Relaxed crystal structures

CsCO2F (P21/m), relaxed in r2SCAN:
{"group": "P2_1/m", "cell": {"a": 4.977, "b": 5.993, "c": 7.754, "beta": 109.97}, "sites": [["Cs", "2e", 0.0726, 0.25, 0.2742], ["C", "2e", 0.4915, 0.25, 0.7288], ["O", "4f", 0.3994, 0.061, 0.6909], ["F", "2e", 0.7948, 0.25, 0.8483]]}

CsCO2N4 (P-1), relaxed in r2SCAN:
{"group": "P-1", "cell": {"a": 5.437, "b": 7.432, "c": 7.423, "alpha": 61.8, "beta": 87.92, "gamma": 69.71}, "sites": [["Cs", "2i", 0.2077, 0.0944, 0.1972], ["C", "2i", 0.2005, 0.4675, 0.6179], ["O", "2i", 0.2739, 0.5335, 0.136], ["O", "2i", 0.3735, 0.7484, 0.669], ["N", "2i", 0.0487, 0.677, 0.4768], ["N", "2i", 0.1511, 0.2915, 0.641], ["N", "2i", 0.4235, 0.4001, 0.7489], ["N", "2i", 0.4963, 0.4545, 0.2428]]}
